Relaxed point defects in AgMg2AlTe4 (I-42m)

Each is one defect in a periodic cell, named by the atoms that it adds and removes. Nearby atoms may have rearranged, and its site needn't be the most stable one. Unless it was free, the lattice is the bulk crystal's, which may come from another functional.

Mg in place of one Te atom (Ag6Al6Mg13Te23, charge -1, atomic moments summing to 0.4 μB), loosely relaxed in r2SCAN+rVV10:
48
Lattice="3.2011 -9.6032 -6.2068 3.2011 9.6032 -6.2068 9.6032 -3.2011 6.2068" pbc="T T T"
Ag 6.336 0.032 -12.211
Mg 6.41 -3.17 -9.284
Mg 6.696 0.325 -8.944
Te 11.227 -1.474 -7.895
Te 8.006 -4.782 -7.735
Te 4.993 4.84 -7.741
Te 4.946 -1.453 -7.599
Ag 8.246 1.712 -7.223
Al 12.68 0.011 -6.266
Al 6.477 -6.299 -6.244
Ag 9.626 -3.038 -6.211
Ag 3.356 3.217 -6.159
Al 6.403 6.364 -6.128
Al 6.598 0.275 -5.908
Te 8.137 -7.788 -4.88
Te 11.113 1.612 -4.874
Te 7.985 4.697 -4.881
Te 4.963 -4.747 -4.759
Te 11.365 -4.75 -4.724
Te 14.352 -1.326 -4.615
Te 7.938 -1.575 -4.498
Te 4.975 8.07 -4.546
Te 4.745 1.488 -4.442
Mg 12.764 3.07 -3.164
Mg 9.556 6.319 -3.184
Mg 9.653 -6.247 -3.113
Mg 12.848 -3.104 -3.052
Mg 9.71 0.012 -3.102
Mg 6.434 3.216 -3.106
Mg 6.552 -8.956 -2.957
Mg 3.673 -6.458 -3.015
Mg 6.471 -3.252 -2.929
Mg 3.08 -0.038 -2.919
Te 11.086 -8.076 -1.565
Te 8.174 1.724 -1.502
Te 11.21 4.759 -1.504
Te 4.701 -1.692 -1.411
Te 11.187 -1.64 -1.409
Te 1.624 1.739 -1.385
Te 8.073 -4.838 -1.347
Ag 6.531 -0.049 -0.07
Ag 12.684 -6.446 -0.006
Al 9.619 -3.228 -0.006
Al 9.662 3.268 0.011
Te 8.121 -1.707 1.535
Te 11.175 1.713 1.505
Te 11.123 -4.743 1.559
Mg 9.625 0.022 3.11

Mg in place of one Te atom (Ag6Al6Mg13Te23, charge -3, atomic moments summing to 0.3 μB), loosely relaxed in r2SCAN+rVV10:
48
Lattice="3.2011 -9.6032 -6.2068 3.2011 9.6032 -6.2068 9.6032 -3.2011 6.2068" pbc="T T T"
Ag 6.376 0.028 -12.033
Mg 6.431 -3.058 -9.266
Mg 6.794 0.407 -8.899
Te 11.316 -1.547 -7.896
Te 7.988 -4.813 -7.751
Te 4.863 4.931 -7.81
Te 4.905 -1.458 -7.547
Ag 8.318 1.911 -7.134
Al 6.449 -6.343 -6.246
Ag 9.637 -3.054 -6.239
Al 12.635 0.007 -6.154
Ag 3.362 3.256 -6.148
Al 6.415 6.262 -6.073
Al 6.685 0.322 -6.018
Te 10.892 1.698 -5.012
Te 8.112 4.481 -5.001
Te 8.067 -7.841 -4.834
Te 4.937 -4.767 -4.81
Te 11.373 -4.745 -4.714
Te 7.945 -1.589 -4.544
Te 14.41 -1.254 -4.521
Te 4.766 1.486 -4.48
Te 5.082 8.047 -4.508
Mg 9.527 6.21 -3.253
Mg 9.688 0.038 -3.151
Mg 12.615 3.088 -3.237
Mg 6.464 3.226 -3.151
Mg 9.643 -6.272 -3.14
Mg 12.94 -3.108 -3.06
Mg 6.47 -3.291 -2.999
Mg 3.108 -0.067 -2.952
Mg 6.543 -9.015 -2.773
Mg 3.731 -6.278 -2.762
Te 11.032 -8.099 -1.564
Te 4.713 -1.766 -1.464
Te 11.209 -1.602 -1.462
Te 8.153 1.708 -1.472
Te 8.09 -4.826 -1.377
Te 1.602 1.684 -1.389
Te 11.205 4.79 -1.448
Ag 12.681 -6.423 -0.093
Al 9.643 -3.202 -0.067
Ag 6.46 -0.077 -0.069
Al 9.664 3.258 0.023
Te 11.086 -4.747 1.528
Te 8.109 -1.725 1.505
Te 11.179 1.728 1.551
Mg 9.596 0.012 3.122

Mg in place of one Ag atom (Ag5Al6Mg13Te24, charge +1), relaxed in r2SCAN+rVV10:
48
Lattice="3.2011 -9.6032 -6.2068 3.2011 9.6032 -6.2068 9.6032 -3.2011 6.2068" pbc="T T T"
Mg 6.384 -3.218 -9.277
Te 7.919 -4.896 -7.703
Te 4.879 -1.522 -7.705
Te 11.272 -1.548 -7.71
Te 7.923 1.52 -7.697
Te 4.862 4.871 -7.711
Al 6.412 -6.393 -6.172
Ag 9.582 -3.206 -6.202
Al 6.399 -0.002 -6.197
Te 7.936 -7.931 -4.708
Te 4.871 -4.875 -4.708
Te 11.276 -4.876 -4.712
Te 7.921 -1.525 -4.707
Te 14.329 -1.532 -4.707
Te 4.878 1.526 -4.707
Te 11.28 1.504 -4.715
Te 7.913 4.878 -4.712
Te 4.876 7.927 -4.707
Mg 6.42 -9.577 -3.078
Mg 3.226 -6.39 -3.08
Mg 9.601 -6.396 -3.098
Mg 6.407 -3.201 -3.103
Mg 12.779 -3.226 -3.076
Mg 3.22 -0.027 -3.132
Mg 9.601 -0.014 -3.105
Mg 6.4 3.193 -3.101
Te 11.131 -8.079 -1.499
Te 8.073 -4.729 -1.502
Te 4.731 -1.672 -1.495
Te 11.128 -1.675 -1.498
Te 1.671 1.667 -1.504
Te 8.095 1.684 -1.507
Te 11.133 4.724 -1.503
Al 9.586 -9.597 -0.037
Ag 6.404 -6.4 -0.003
Ag 12.805 -6.397 -0.006
Al 3.214 -3.218 -0.036
Al 9.602 -3.205 -0.014
Ag 6.416 0.008 -0.009
Ag 12.803 -0.013 -0.001
Al 9.589 3.184 0.03
Mg 12.803 6.399 -0.001
Te 11.123 -4.724 1.491
Te 8.084 -1.68 1.489
Te 11.142 1.675 1.5
Mg 9.621 -6.425 3.065
Mg 6.389 -3.184 3.067
Mg 9.581 0.016 3.079

Al in place of one Te atom (Ag6Al7Mg12Te23, charge +3), relaxed in r2SCAN+rVV10:
48
Lattice="3.2011 -9.6032 -6.2068 3.2011 9.6032 -6.2068 9.6032 -3.2011 6.2068" pbc="T T T"
Mg 6.417 -3.153 -9.279
Te 11.263 -1.656 -7.821
Te 7.953 -4.794 -7.709
Te 4.965 -1.37 -7.72
Te 5.036 4.546 -7.68
Al 6.869 2.7 -6.461
Al 6.432 -6.344 -6.286
Ag 9.622 -3.215 -6.166
Ag 3.285 -3.135 -6.243
Al 6.363 0.065 -6.079
Te 5.059 -4.714 -4.772
Te 14.247 -1.594 -4.842
Te 8.005 -1.43 -4.755
Te 11.201 1.39 -4.843
Te 4.837 7.884 -4.832
Te 7.964 -7.717 -4.68
Te 11.338 -4.841 -4.717
Te 7.779 4.756 -4.703
Te 4.807 1.525 -4.525
Mg 2.939 -6.002 -3.851
Mg 7.011 -10.044 -3.804
Mg 12.721 3.055 -3.255
Mg 9.718 -6.322 -3.053
Mg 12.786 -3.165 -3.078
Mg 6.506 -3.065 -3.083
Mg 3.049 -0.096 -2.973
Mg 9.63 -0.024 -3.03
Mg 9.772 6.252 -3.011
Mg 6.372 3.101 -2.836
Te 11.177 -8.063 -1.49
Te 8.05 -4.732 -1.509
Te 1.658 1.731 -1.485
Te 11.237 4.529 -1.482
Te 4.747 -1.669 -1.447
Te 11.108 -1.732 -1.442
Te 8.11 1.584 -1.39
Al 9.578 -9.658 -0.187
Al 3.17 -3.214 -0.089
Al 9.573 -3.254 0.044
Ag 6.431 -6.332 0.08
Ag 12.687 -0.086 0.114
Al 9.622 3.148 0.067
Ag 6.329 0.033 0.172
Te 11.121 -4.815 1.515
Te 8.035 -1.74 1.526
Te 11.16 1.684 1.58
Mg 9.576 -0.015 3.073
Ag 9.586 -3.194 6.083

Al in place of one Te atom (Ag6Al7Mg12Te23, charge -1), loosely relaxed in r2SCAN+rVV10:
48
Lattice="3.2011 -9.6032 -6.2068 3.2011 9.6032 -6.2068 9.6032 -3.2011 6.2068" pbc="T T T"
Mg 6.372 -3.113 -9.333
Te 7.952 -4.806 -7.798
Te 11.014 -1.253 -7.837
Te 5.23 4.541 -7.774
Te 4.819 -1.522 -7.686
Al 8.019 1.696 -7.267
Al 6.444 -6.312 -6.293
Ag 9.587 -3.091 -6.255
Al 12.685 0.037 -6.263
Al 6.345 0.118 -6.203
Ag 3.286 3.244 -6.222
Al 6.487 6.258 -6.195
Te 7.957 -7.867 -4.822
Te 4.887 -4.876 -4.763
Te 11.253 -4.839 -4.783
Te 14.2 -1.577 -4.829
Te 4.91 7.862 -4.795
Te 7.847 -1.541 -4.68
Te 4.748 1.489 -4.573
Te 11.344 1.527 -4.581
Te 8.041 4.878 -4.604
Mg 3.58 -6.951 -3.423
Mg 6.014 -9.171 -3.326
Mg 9.587 -6.364 -3.146
Mg 6.413 -3.264 -3.075
Mg 12.765 -3.214 -3.093
Mg 9.573 -0.055 -3.119
Mg 6.399 3.179 -3.139
Mg 3.137 -0.045 -2.98
Mg 9.516 6.54 -2.973
Mg 12.998 3.01 -2.946
Te 11.145 4.681 -1.583
Te 11.077 -8.073 -1.536
Te 4.739 -1.735 -1.471
Te 1.631 1.72 -1.464
Te 8.082 1.665 -1.514
Te 8.131 -4.726 -1.445
Te 11.137 -1.662 -1.445
Ag 6.485 -6.473 0.01
Ag 12.752 -6.419 -0.022
Ag 6.437 -0.044 -0.012
Al 9.606 3.222 -0.04
Ag 12.774 6.34 -0.007
Al 9.636 -3.213 0.064
Te 11.148 1.709 1.458
Te 11.12 -4.78 1.585
Te 8.084 -1.689 1.555
Mg 9.614 0.046 3.082

Al in place of one Te atom (Ag6Al7Mg12Te23, charge -3), loosely relaxed in r2SCAN+rVV10:
48
Lattice="3.2011 -9.6032 -6.2068 3.2011 9.6032 -6.2068 9.6032 -3.2011 6.2068" pbc="T T T"
Ag 6.399 -0.045 -12.337
Mg 6.397 -3.11 -9.286
Mg 6.423 3.065 -9.202
Mg 9.332 0.22 -9.078
Te 11.226 -1.515 -7.778
Te 7.915 -4.88 -7.728
Te 4.869 -1.501 -7.674
Te 4.831 4.935 -7.724
Al 8.003 1.856 -7.584
Al 6.654 0.202 -6.432
Al 6.383 -6.373 -6.189
Ag 9.575 -3.154 -6.188
Al 12.726 -0.05 -6.23
Al 6.375 6.362 -6.168
Ag 3.326 3.209 -6.115
Te 7.893 -7.956 -4.745
Te 4.807 -4.873 -4.742
Te 11.272 -4.874 -4.702
Te 7.843 -1.597 -4.654
Te 14.303 -1.501 -4.746
Te 7.945 4.857 -4.694
Te 4.936 7.947 -4.667
Te 4.834 1.414 -4.633
Te 11.321 1.478 -4.62
Mg 9.56 -0.084 -3.157
Mg 6.345 3.167 -3.177
Mg 9.525 -6.407 -3.145
Mg 6.379 -3.302 -3.077
Mg 12.866 -3.197 -3.092
Mg 12.77 3.228 -3.07
Mg 9.547 6.432 -3.121
Mg 3.172 -0.001 -3.025
Te 11.047 -8.085 -1.526
Te 4.719 -1.726 -1.477
Te 11.204 -1.609 -1.486
Te 1.617 1.696 -1.471
Te 8.092 1.683 -1.541
Te 11.081 4.76 -1.495
Te 8.133 -4.719 -1.435
Ag 6.494 -6.529 -0.064
Ag 12.765 -6.399 -0.082
Al 9.681 -3.162 -0.029
Ag 6.402 0.008 -0.033
Al 9.583 3.202 -0.004
Te 11.118 -4.725 1.526
Te 8.101 -1.676 1.488
Te 11.133 1.707 1.505
Mg 9.586 0.036 3.107

Al in place of one Te atom (Ag6Al7Mg12Te23, charge +2, atomic moments summing to 0.4 μB), relaxed in r2SCAN+rVV10:
48
Lattice="3.2011 -9.6032 -6.2068 3.2011 9.6032 -6.2068 9.6032 -3.2011 6.2068" pbc="T T T"
Mg 6.374 -3.143 -9.24
Te 11.313 -1.66 -7.796
Te 7.945 -4.8 -7.71
Te 4.966 -1.314 -7.709
Te 4.909 4.597 -7.709
Al 7.454 2.5 -6.898
Al 6.39 -6.318 -6.278
Al 6.332 6.279 -6.28
Ag 9.563 -3.144 -6.168
Al 6.3 0.195 -6.024
Te 4.952 -4.698 -4.813
Te 14.314 -1.54 -4.767
Te 11.187 1.392 -4.849
Te 7.798 4.626 -4.771
Te 4.854 7.834 -4.791
Te 11.321 -4.793 -4.747
Te 7.927 -1.404 -4.741
Te 7.899 -7.704 -4.643
Te 4.652 1.481 -4.466
Mg 7.051 -10.094 -3.808
Mg 3.239 -6.265 -3.455
Mg 12.791 2.989 -3.213
Mg 9.737 -6.322 -3.098
Mg 6.42 -3.066 -3.122
Mg 12.782 -3.135 -3.083
Mg 9.693 6.176 -3.096
Mg 9.572 -0.011 -3.032
Mg 3.021 -0.132 -2.931
Mg 6.296 3.059 -2.93
Te 8.146 -4.613 -1.603
Te 11.169 -8.041 -1.499
Te 11.214 4.527 -1.52
Te 4.705 -1.72 -1.393
Te 11.129 -1.651 -1.442
Te 8.052 1.608 -1.387
Te 1.619 1.705 -1.432
Al 9.627 -9.647 -0.144
Ag 12.845 -6.242 -0.091
Ag 12.749 6.348 -0.059
Ag 6.655 -6.239 -0.013
Al 9.603 -3.175 0.042
Al 9.596 3.173 0.046
Ag 6.279 0.046 0.191
Ag 12.714 -0.019 0.161
Te 11.069 -4.793 1.514
Te 8.008 -1.73 1.538
Te 11.106 1.713 1.599
Mg 9.57 -0.029 3.103

Al in place of one Ag atom (Ag5Al7Mg12Te24, charge +2), relaxed in r2SCAN+rVV10:
48
Lattice="3.2011 -9.6032 -6.2068 3.2011 9.6032 -6.2068 9.6032 -3.2011 6.2068" pbc="T T T"
Mg 6.348 -3.207 -9.253
Te 7.861 -4.937 -7.714
Te 11.239 -1.574 -7.721
Te 4.875 -1.517 -7.677
Te 4.859 4.859 -7.713
Te 7.922 1.528 -7.645
Ag 9.53 -3.232 -6.218
Al 6.387 -0.002 -6.159
Ag 3.207 3.171 -6.205
Ag 9.606 3.214 -6.167
Al 6.388 -6.408 -6.121
Te 14.409 -1.622 -4.777
Te 4.788 8.01 -4.767
Te 7.945 -7.949 -4.716
Te 4.85 -4.874 -4.698
Te 11.261 -4.865 -4.72
Te 7.919 -1.534 -4.697
Te 4.864 1.532 -4.674
Te 11.324 1.472 -4.713
Te 7.873 4.925 -4.695
Mg 6.406 -9.534 -3.059
Mg 3.254 -6.406 -3.06
Mg 9.59 -6.394 -3.095
Mg 12.781 -3.263 -3.068
Mg 6.41 -3.209 -3.095
Mg 3.213 -0.061 -3.143
Mg 9.613 -0.025 -3.117
Mg 6.4 3.197 -3.089
Te 11.137 -8.083 -1.51
Te 8.064 -4.742 -1.489
Te 11.152 -1.672 -1.517
Te 4.753 -1.642 -1.493
Te 8.171 1.741 -1.53
Te 11.217 4.804 -1.45
Te 1.585 1.584 -1.446
Al 9.586 -9.616 -0.093
Al 3.215 -3.195 -0.086
Ag 12.798 -6.399 -0.009
Al 9.613 -3.204 -0.043
Ag 6.469 0.055 -0.043
Al 9.614 3.198 0.086
Te 8.092 -1.671 1.448
Te 11.123 -4.723 1.468
Te 11.162 1.659 1.514
Mg 9.661 -6.427 3.045
Mg 6.398 -3.141 3.04
Mg 9.551 0.008 3.06
Al 9.601 -3.207 6.196

Al in place of one Ag atom (Ag5Al7Mg12Te24, charge +1, atomic moments summing to 0.4 μB), relaxed in r2SCAN+rVV10:
48
Lattice="3.2011 -9.6032 -6.2068 3.2011 9.6032 -6.2068 9.6032 -3.2011 6.2068" pbc="T T T"
Al 6.42 0.015 -12.161
Mg 6.397 -3.215 -9.286
Mg 6.396 3.184 -9.331
Te 7.882 -4.935 -7.708
Te 4.882 -1.51 -7.728
Te 11.24 -1.523 -7.725
Te 7.907 1.518 -7.724
Te 4.896 4.845 -7.711
Al 6.37 -6.429 -6.172
Ag 9.558 -3.213 -6.237
Al 6.392 0.007 -6.2
Ag 3.215 3.192 -6.198
Te 14.217 -1.449 -4.77
Te 4.957 7.814 -4.763
Te 7.92 -7.952 -4.728
Te 4.848 -4.883 -4.727
Te 11.273 -4.857 -4.73
Te 7.926 -1.516 -4.721
Te 4.869 1.517 -4.678
Te 11.23 1.596 -4.68
Te 8.002 4.826 -4.667
Mg 6.381 -9.598 -3.118
Mg 9.592 -6.394 -3.14
Mg 6.411 -3.211 -3.137
Mg 12.777 -3.207 -3.093
Mg 3.204 -0.058 -3.112
Mg 9.6 -0.006 -3.105
Mg 6.412 3.186 -3.089
Te 11.094 -8.065 -1.521
Te 8.084 -4.723 -1.533
Te 4.759 -1.694 -1.507
Te 11.136 -1.662 -1.497
Te 8.145 1.723 -1.49
Te 1.577 1.573 -1.448
Te 11.249 4.826 -1.401
Ag 6.405 -6.397 -0.054
Al 9.479 -9.502 -0.044
Ag 12.801 -6.402 -0.048
Al 3.321 -3.313 -0.036
Al 9.607 -3.206 -0.028
Ag 6.433 0.023 -0.04
Al 9.638 3.218 0.059
Te 11.131 -4.732 1.47
Te 8.081 -1.682 1.469
Te 11.141 1.658 1.529
Mg 9.655 -6.395 3.104
Mg 6.427 -3.159 3.109
Mg 9.548 -0.004 3.097

Al in place of one Mg atom (Ag16Al17Mg31Te64, charge +1), relaxed in r2SCAN+rVV10:
128
Lattice="0 -12.8043 -12.4136 -12.8043 0 -12.4136 12.8043 0 -12.4136" pbc="T T T"
Al -0.002 -9.61 -34.138
Te 1.454 -11.212 -32.602
Al -0.063 -12.791 -31.036
Te 4.871 -11.274 -29.553
Te -1.543 -11.263 -29.528
Te 1.54 -7.952 -29.531
Mg 3.2 -12.795 -27.933
Mg -0.004 -9.604 -27.906
Mg 6.411 -9.615 -27.922
Mg -3.203 -6.414 -27.931
Te -4.737 -11.127 -26.322
Te 1.673 -11.134 -26.323
Te 8.119 -11.129 -26.29
Te -1.682 -8.08 -26.319
Te 4.728 -8.09 -26.328
Te 1.671 -4.733 -26.33
Al -9.622 -9.672 -24.829
Al -3.205 -9.61 -24.827
Al 3.196 -9.604 -24.832
Ag -6.399 -6.406 -24.823
Ag -0.001 -6.408 -24.813
Ag 6.388 -6.398 -24.826
Al -3.197 -3.204 -24.828
Al 3.202 -3.215 -24.836
Ag 0.008 -0.012 -24.789
Te -8.077 -11.136 -23.32
Te -1.681 -11.127 -23.329
Te 4.716 -11.132 -23.337
Te 11.197 -11.06 -23.266
Te -4.724 -8.08 -23.335
Te 1.677 -8.085 -23.331
Te 8.071 -8.081 -23.325
Te -1.682 -4.73 -23.33
Te 4.72 -4.727 -23.324
Te 1.677 -1.698 -23.319
Mg -6.383 -9.604 -21.725
Mg -0.002 -9.606 -21.724
Mg 6.377 -9.611 -21.727
Mg -9.602 -6.399 -21.706
Mg -3.201 -6.41 -21.722
Mg 3.194 -6.408 -21.726
Mg 0.002 -3.23 -21.721
Mg 6.403 -3.209 -21.718
Mg -3.204 -0.008 -21.695
Te 11.347 -8.009 -20.185
Te -4.876 -11.284 -20.119
Te 1.521 -11.282 -20.118
Te 7.914 -11.281 -20.13
Te -7.921 -7.93 -20.135
Te -1.527 -7.932 -20.119
Te 4.872 -7.93 -20.119
Te -4.883 -4.881 -20.128
Te 1.526 -4.887 -20.11
Te 7.942 -4.896 -20.113
Te -1.529 -1.539 -20.122
Te 4.862 -1.524 -20.112
Ag -9.601 -9.598 -18.641
Ag -3.201 -9.603 -18.61
Ag 3.196 -9.609 -18.61
Ag 9.592 -9.614 -18.632
Al -12.743 -6.423 -18.626
Al -6.402 -6.401 -18.625
Al -0.005 -6.411 -18.624
Al 6.398 -6.413 -18.625
Ag -9.598 -3.193 -18.604
Ag -3.215 -3.217 -18.6
Ag 3.196 -3.214 -18.597
Ag 9.603 -3.2 -18.602
Te 11.285 -4.927 -17.162
Te 1.518 -1.484 -17.16
Te -1.527 -11.286 -17.127
Te 4.876 -11.282 -17.12
Te -4.886 -7.931 -17.125
Te 1.523 -7.928 -17.124
Te 7.927 -7.939 -17.13
Te -7.928 -4.882 -17.129
Te -1.517 -4.879 -17.124
Te 4.883 -4.893 -17.113
Te -4.883 -1.524 -17.126
Te 7.92 -1.519 -17.119
Mg -0.002 -9.609 -15.539
Mg 6.386 -9.602 -15.503
Mg -9.591 -6.401 -15.511
Mg -3.213 -6.391 -15.531
Mg 3.189 -6.407 -15.513
Mg -6.405 -3.205 -15.52
Mg 0.003 -3.192 -15.529
Mg 6.402 -3.204 -15.516
Mg 12.796 -3.218 -15.53
Mg -9.6 -0.019 -15.528
Mg -3.219 -0.007 -15.507
Te 1.653 -11.155 -13.92
Te -1.659 -8.062 -13.925
Te 4.68 -8.088 -13.87
Te -4.731 -4.729 -13.911
Te 1.664 -4.735 -13.899
Te 8.084 -4.726 -13.916
Te -8.082 -1.684 -13.911
Te -1.676 -1.678 -13.915
Te 4.718 -1.679 -13.918
Te 11.139 -1.673 -13.901
Al -3.188 -9.545 -12.42
Ag -0.015 -6.397 -12.379
Al -3.209 -3.199 -12.425
Al 3.194 -3.199 -12.415
Ag -6.397 -0.016 -12.408
Ag -0.007 0.001 -12.4
Ag 6.397 -0.001 -12.406
Te 1.599 -8.155 -10.854
Te -1.684 -4.714 -10.905
Te 4.712 -4.737 -10.922
Te -4.724 -1.686 -10.909
Te 1.676 -1.676 -10.917
Te 8.093 -1.665 -10.92
Mg -3.206 -6.404 -9.338
Mg -0.007 -3.181 -9.31
Mg 6.401 -3.199 -9.317
Mg -9.598 -0.017 -9.335
Mg -3.199 -0.001 -9.313
Mg 3.196 0.001 -9.308
Te 1.526 -4.873 -7.715
Te -1.531 -1.525 -7.7
Te 4.878 -1.526 -7.71
Al -6.402 0.001 -6.214
Al 0 -0.001 -6.213
Al 6.394 -0.005 -6.206
Te 1.513 -1.531 -4.711
Mg -3.192 -0.005 -3.104

One Ag vacancy (Ag15Al16Mg32Te64, charge -1), relaxed in r2SCAN+rVV10:
127
Lattice="0 -12.8043 -12.4136 -12.8043 0 -12.4136 12.8043 0 -12.4136" pbc="T T T"
Te 1.522 -11.282 -32.566
Ag 3.188 -9.616 -31.046
Te -1.518 -11.287 -29.551
Te 4.878 -11.281 -29.544
Te 1.523 -7.927 -29.544
Mg -3.201 -12.801 -27.941
Mg -0.003 -9.606 -27.94
Mg 6.411 -9.616 -27.925
Mg 3.191 -6.396 -27.926
Te -4.729 -11.131 -26.329
Te 1.677 -11.129 -26.33
Te 8.09 -11.123 -26.325
Te -1.676 -8.08 -26.328
Te 4.724 -8.082 -26.331
Te 1.681 -4.72 -26.327
Al -3.205 -9.603 -24.835
Al 3.203 -9.604 -24.829
Al 9.636 -9.635 -24.787
Ag -0.001 -6.387 -24.816
Ag 6.403 -6.402 -24.817
Al 3.167 -3.17 -24.789
Te 11.21 -11.209 -23.457
Te 1.593 -1.596 -23.459
Te -8.096 -11.118 -23.331
Te -1.682 -11.124 -23.327
Te 4.725 -11.127 -23.328
Te -4.724 -8.084 -23.327
Te 1.679 -8.082 -23.329
Te 8.082 -8.082 -23.332
Te -1.687 -4.717 -23.328
Te 4.722 -4.723 -23.333
Mg 9.65 -12.753 -21.79
Mg 12.754 -9.646 -21.793
Mg 0.051 -3.158 -21.794
Mg 3.154 -0.052 -21.795
Mg 3.2 -12.801 -21.716
Mg -6.413 -9.616 -21.733
Mg 0.002 -9.605 -21.718
Mg 6.41 -9.6 -21.722
Mg -3.193 -6.398 -21.73
Mg 3.206 -6.397 -21.724
Mg 9.599 -6.409 -21.723
Mg 6.395 -3.206 -21.724
Te -1.521 -1.524 -20.152
Te -4.876 -11.279 -20.115
Te 1.519 -11.284 -20.107
Te 7.932 -11.29 -20.133
Te -7.927 -7.926 -20.124
Te -1.527 -7.932 -20.114
Te 4.876 -7.93 -20.114
Te 11.29 -7.931 -20.134
Te -4.879 -4.88 -20.122
Te 1.515 -4.874 -20.136
Te 7.93 -4.874 -20.114
Te 4.872 -1.515 -20.136
Al 0 -0.001 -18.66
Al 6.401 -12.798 -18.624
Ag -3.191 -9.617 -18.589
Ag 3.198 -9.606 -18.594
Ag 9.605 -9.604 -18.625
Al -6.404 -6.403 -18.626
Al 0.004 -6.402 -18.627
Al 6.403 -6.402 -18.624
Ag -9.619 -3.187 -18.588
Ag -3.189 -3.188 -18.632
Ag 3.198 -3.199 -18.626
Ag 9.605 -3.198 -18.591
Te -1.521 -11.285 -17.091
Te 4.874 -11.293 -17.107
Te -4.883 -7.924 -17.122
Te 1.51 -7.928 -17.11
Te 7.927 -7.926 -17.127
Te -7.925 -4.881 -17.123
Te -1.524 -4.878 -17.131
Te 4.878 -4.876 -17.128
Te 11.294 -4.874 -17.106
Te -4.879 -1.524 -17.13
Te 1.518 -1.518 -17.136
Te 7.928 -1.51 -17.107
Mg 0.046 -9.644 -15.451
Mg 6.396 -9.599 -15.521
Mg -3.193 -6.409 -15.513
Mg 3.203 -6.407 -15.521
Mg 9.601 -6.396 -15.518
Mg -6.413 -3.19 -15.513
Mg 0.002 -3.2 -15.527
Mg 6.409 -3.204 -15.518
Mg 3.201 -0.004 -15.526
Mg 3.152 -12.752 -15.448
Mg 12.754 -3.155 -15.446
Mg 9.649 -0.052 -15.446
Te -1.685 -8.085 -13.912
Te 4.727 -8.076 -13.915
Te -4.725 -4.722 -13.919
Te 1.675 -4.726 -13.915
Te 8.079 -4.726 -13.912
Te -8.093 -1.683 -13.915
Te -1.678 -1.676 -13.918
Te 4.729 -1.674 -13.912
Te 1.596 -11.2 -13.786
Te 11.205 -1.599 -13.78
Al 3.17 -9.629 -12.461
Al 9.633 -3.173 -12.456
Ag -0.002 -6.416 -12.403
Ag 6.401 -6.4 -12.408
Al -3.205 -3.2 -12.417
Al 3.202 -3.201 -12.42
Ag -6.426 0 -12.405
Ag -0.003 0.001 -12.404
Ag 6.423 -0.001 -12.399
Te 1.685 -8.088 -10.917
Te -1.681 -4.722 -10.916
Te 4.72 -4.72 -10.912
Te -4.728 -1.677 -10.917
Te 1.679 -1.679 -10.914
Te 8.093 -1.686 -10.911
Mg 3.189 -6.409 -9.317
Mg -0.004 -3.199 -9.304
Mg 6.409 -3.191 -9.316
Mg -3.202 -0.004 -9.305
Te 1.525 -4.873 -7.701
Te -1.523 -1.521 -7.693
Te 4.874 -1.526 -7.699
Al -0.007 -6.401 -6.21
Al -6.402 -0.007 -6.211
Al -0.002 0 -6.178
Te 1.516 -1.518 -4.677
